Relaxed structures from a DFT study of an ordered alloy with In on 1 of 2 Ga sites in GaN (P63mc); wurtzite structure, neutral GaInN2 cell of symmetry P3m1, In fills whole (0001) planes, in tension along [0001]

They can include metastable forms, forms that only their symmetry keeps from distorting, and reference structures, such as a clean host or a free molecule. Many lattices were held, and may come from another functional.

The crystal with its guest (GaInN2), relaxed in r2SCAN with its tensile strain held at 1% and its other strains free:
{"group": "P3m1", "cell": {"a": 3.353, "c": 5.562}, "sites": [["Ga", "1c", "2/3", "1/3", 0.5044], ["In", "1b", "1/3", "2/3", 0.0023], ["N", "1b", "1/3", "2/3", 0.3953], ["N", "1c", "2/3", "1/3", 0.852]]}

The crystal with its guest (GaInN2), relaxed in r2SCAN with its tensile strain held at 2.5% and its other strains free:
{"group": "P3m1", "cell": {"a": 3.342, "c": 5.644}, "sites": [["Ga", "1a", 0, 0, 0.5056], ["In", "1c", "2/3", "1/3", 0.0038], ["N", "1a", 0, 0, 0.8505], ["N", "1c", "2/3", "1/3", 0.3942]]}

The crystal with its guest (GaInN2), relaxed in r2SCAN with its tensile strain held at 5% and its other strains free:
{"group": "P3m1", "cell": {"a": 3.325, "c": 5.782}, "sites": [["Ga", "1a", 0, 0, 0.5073], ["In", "1c", "2/3", "1/3", 0.0055], ["N", "1a", 0, 0, 0.8484], ["N", "1c", "2/3", "1/3", 0.3928]]}

The crystal with its guest (GaInN2), relaxed in r2SCAN with its tensile strain held at 7.5% and its other strains free:
{"group": "P3m1", "cell": {"a": 3.312, "c": 5.92}, "sites": [["Ga", "1a", 0, 0, 0.5086], ["In", "1c", "2/3", "1/3", 0.0062], ["N", "1a", 0, 0, 0.8468], ["N", "1c", "2/3", "1/3", 0.3924]]}

The crystal with its guest (GaInN2), relaxed in r2SCAN with its tensile strain held at 10% and its other strains free:
{"group": "P3m1", "cell": {"a": 3.302, "c": 6.057}, "sites": [["Ga", "1a", 0, 0, 0.5089], ["In", "1c", "2/3", "1/3", 0.0061], ["N", "1a", 0, 0, 0.846], ["N", "1c", "2/3", "1/3", 0.393]]}

The crystal with its guest (GaInN2), relaxed in r2SCAN with its tensile strain held at 12.5% and its other strains free:
{"group": "P3m1", "cell": {"a": 3.297, "c": 6.195}, "sites": [["Ga", "1a", 0, 0, 0.5085], ["In", "1c", "2/3", "1/3", 0.0042], ["N", "1a", 0, 0, 0.8459], ["N", "1c", "2/3", "1/3", 0.3954]]}

The crystal with its guest (GaInN2), relaxed in r2SCAN with its tensile strain held at 17.5% and its other strains free:
{"group": "P3m1", "cell": {"a": 3.3, "c": 6.47}, "sites": [["Ga", "1a", 0, 0, 0.5051], ["In", "1c", "2/3", "1/3", 0.9932], ["N", "1a", 0, 0, 0.848], ["N", "1c", "2/3", "1/3", 0.4077]]}

The crystal with its guest (GaInN2), relaxed in r2SCAN with its tensile strain held at 16.25% and its other strains free:
{"group": "P3m1", "cell": {"a": 3.297, "c": 6.401}, "sites": [["Ga", "1b", "1/3", "2/3", 0.5061], ["In", "1a", 0, 0, 0.9969], ["N", "1a", 0, 0, 0.4038], ["N", "1b", "1/3", "2/3", 0.8471]]}

The crystal with its guest (GaInN2), relaxed in r2SCAN with its tensile strain held at 15% and its other strains free:
{"group": "P3m1", "cell": {"a": 3.296, "c": 6.333}, "sites": [["Ga", "1a", 0, 0, 0.5072], ["In", "1c", "2/3", "1/3", 0.9996], ["N", "1a", 0, 0, 0.8465], ["N", "1c", "2/3", "1/3", 0.4007]]}

The crystal with its guest (GaInN2), relaxed in PBEsol with its tensile strain held at 1% and its other strains free:
{"group": "P3m1", "cell": {"a": 3.346, "c": 5.556}, "sites": [["Ga", "1c", "2/3", "1/3", 0.5039], ["In", "1b", "1/3", "2/3", 0.0029], ["N", "1b", "1/3", "2/3", 0.3951], ["N", "1c", "2/3", "1/3", 0.8521]]}

The crystal with its guest (GaInN2), relaxed in PBEsol with its tensile strain held at 2.5% and its other strains free:
{"group": "P3m1", "cell": {"a": 3.334, "c": 5.638}, "sites": [["Ga", "1a", 0, 0, 0.5052], ["In", "1c", "2/3", "1/3", 0.0044], ["N", "1a", 0, 0, 0.8505], ["N", "1c", "2/3", "1/3", 0.3939]]}

The crystal with its guest (GaInN2), relaxed in PBEsol with its tensile strain held at 5% and its other strains free:
{"group": "P3m1", "cell": {"a": 3.317, "c": 5.776}, "sites": [["Ga", "1a", 0, 0, 0.507], ["In", "1c", "2/3", "1/3", 0.0063], ["N", "1a", 0, 0, 0.8483], ["N", "1c", "2/3", "1/3", 0.3924]]}

The crystal with its guest (GaInN2), relaxed in PBEsol with its tensile strain held at 7.5% and its other strains free:
{"group": "P3m1", "cell": {"a": 3.304, "c": 5.913}, "sites": [["Ga", "1a", 0, 0, 0.5082], ["In", "1c", "2/3", "1/3", 0.0071], ["N", "1a", 0, 0, 0.8468], ["N", "1c", "2/3", "1/3", 0.3919]]}

The crystal with its guest (GaInN2), relaxed in PBEsol with its tensile strain held at 10% and its other strains free:
{"group": "P3m1", "cell": {"a": 3.293, "c": 6.051}, "sites": [["Ga", "1a", 0, 0, 0.5088], ["In", "1c", "2/3", "1/3", 0.0071], ["N", "1a", 0, 0, 0.8458], ["N", "1c", "2/3", "1/3", 0.3923]]}

The crystal with its guest (GaInN2), relaxed in PBEsol with its tensile strain held at 12.5% and its other strains free:
{"group": "P3m1", "cell": {"a": 3.288, "c": 6.188}, "sites": [["Ga", "1a", 0, 0, 0.5085], ["In", "1c", "2/3", "1/3", 0.0054], ["N", "1a", 0, 0, 0.8456], ["N", "1c", "2/3", "1/3", 0.3945]]}

The crystal with its guest (GaInN2), relaxed in PBEsol with its tensile strain held at 17.5% and its other strains free:
{"group": "P3m1", "cell": {"a": 3.291, "c": 6.463}, "sites": [["Ga", "1a", 0, 0, 0.5051], ["In", "1c", "2/3", "1/3", 0.9955], ["N", "1a", 0, 0, 0.8477], ["N", "1c", "2/3", "1/3", 0.4057]]}

The crystal with its guest (GaInN2), relaxed in PBEsol with its tensile strain held at 15% and its other strains free:
{"group": "P3m1", "cell": {"a": 3.287, "c": 6.326}, "sites": [["Ga", "1b", "1/3", "2/3", 0.5073], ["In", "1a", 0, 0, 0.0012], ["N", "1a", 0, 0, 0.3993], ["N", "1b", "1/3", "2/3", 0.8461]]}

The crystal with its guest (GaInN2), relaxed in RPBE with its tensile strain held at 1% and its other strains free:
{"group": "P3m1", "cell": {"a": 3.418, "c": 5.657}, "sites": [["Ga", "1a", 0, 0, 0.5043], ["In", "1c", "2/3", "1/3", 0.0016], ["N", "1a", 0, 0, 0.8531], ["N", "1c", "2/3", "1/3", 0.3951]]}

The crystal with its guest (GaInN2), relaxed in RPBE with its tensile strain held at 2.5% and its other strains free:
{"group": "P3m1", "cell": {"a": 3.407, "c": 5.741}, "sites": [["Ga", "1a", 0, 0, 0.5054], ["In", "1c", "2/3", "1/3", 0.0029], ["N", "1a", 0, 0, 0.8516], ["N", "1c", "2/3", "1/3", 0.394]]}

The crystal with its guest (GaInN2), relaxed in RPBE with its tensile strain held at 5% and its other strains free:
{"group": "P3m1", "cell": {"a": 3.393, "c": 5.881}, "sites": [["Ga", "1a", 0, 0, 0.5068], ["In", "1c", "2/3", "1/3", 0.0043], ["N", "1a", 0, 0, 0.8498], ["N", "1c", "2/3", "1/3", 0.3931]]}

The crystal with its guest (GaInN2), relaxed in RPBE with its tensile strain held at 7.5% and its other strains free:
{"group": "P3m1", "cell": {"a": 3.381, "c": 6.021}, "sites": [["Ga", "1a", 0, 0, 0.5077], ["In", "1c", "2/3", "1/3", 0.0047], ["N", "1a", 0, 0, 0.8486], ["N", "1c", "2/3", "1/3", 0.3931]]}

The crystal with its guest (GaInN2), relaxed in RPBE with its tensile strain held at 10% and its other strains free:
{"group": "P3m1", "cell": {"a": 3.373, "c": 6.162}, "sites": [["Ga", "1a", 0, 0, 0.5077], ["In", "1c", "2/3", "1/3", 0.0037], ["N", "1a", 0, 0, 0.8481], ["N", "1c", "2/3", "1/3", 0.3945]]}

The crystal with its guest (GaInN2), relaxed in RPBE with its tensile strain held at 12.5% and its other strains free:
{"group": "P3m1", "cell": {"a": 3.369, "c": 6.302}, "sites": [["Ga", "1a", 0, 0, 0.5068], ["In", "1c", "2/3", "1/3", 0.0011], ["N", "1a", 0, 0, 0.8485], ["N", "1c", "2/3", "1/3", 0.3977]]}

The crystal with its guest (GaInN2), relaxed in RPBE with its tensile strain held at 15% and its other strains free:
{"group": "P3m1", "cell": {"a": 3.37, "c": 6.442}, "sites": [["Ga", "1a", 0, 0, 0.5048], ["In", "1c", "2/3", "1/3", 0.9961], ["N", "1a", 0, 0, 0.85], ["N", "1c", "2/3", "1/3", 0.4031]]}

The crystal with its guest (GaInN2), relaxed in RPBE with its tensile strain held at 17.5% and its other strains free:
{"group": "P3m1", "cell": {"a": 3.378, "c": 6.582}, "sites": [["Ga", "1a", 0, 0, 0.5013], ["In", "1c", "2/3", "1/3", 0.987], ["N", "1a", 0, 0, 0.853], ["N", "1c", "2/3", "1/3", 0.4127]]}

The crystal with its guest (GaInN2), relaxed in RPBE with its tensile strain held at 16.25% and its other strains free:
{"group": "P3m1", "cell": {"a": 3.373, "c": 6.512}, "sites": [["Ga", "1a", 0, 0, 0.5031], ["In", "1c", "2/3", "1/3", 0.9919], ["N", "1a", 0, 0, 0.8514], ["N", "1c", "2/3", "1/3", 0.4077]]}

The crystal with its guest (GaInN2), relaxed in RPBE with its tensile strain held at 15.62% and its other strains free:
{"group": "P3m1", "cell": {"a": 3.372, "c": 6.476}, "sites": [["Ga", "1a", 0, 0, 0.5039], ["In", "1c", "2/3", "1/3", 0.9937], ["N", "1a", 0, 0, 0.8507], ["N", "1c", "2/3", "1/3", 0.4057]]}

The crystal with its guest (GaInN2), relaxed in RPBE with its tensile strain held at 13.78% and its other strains free:
{"group": "P3m1", "cell": {"a": 3.369, "c": 6.373}, "sites": [["Ga", "1a", 0, 0, 0.5059], ["In", "1c", "2/3", "1/3", 0.9983], ["N", "1a", 0, 0, 0.849], ["N", "1c", "2/3", "1/3", 0.4008]]}
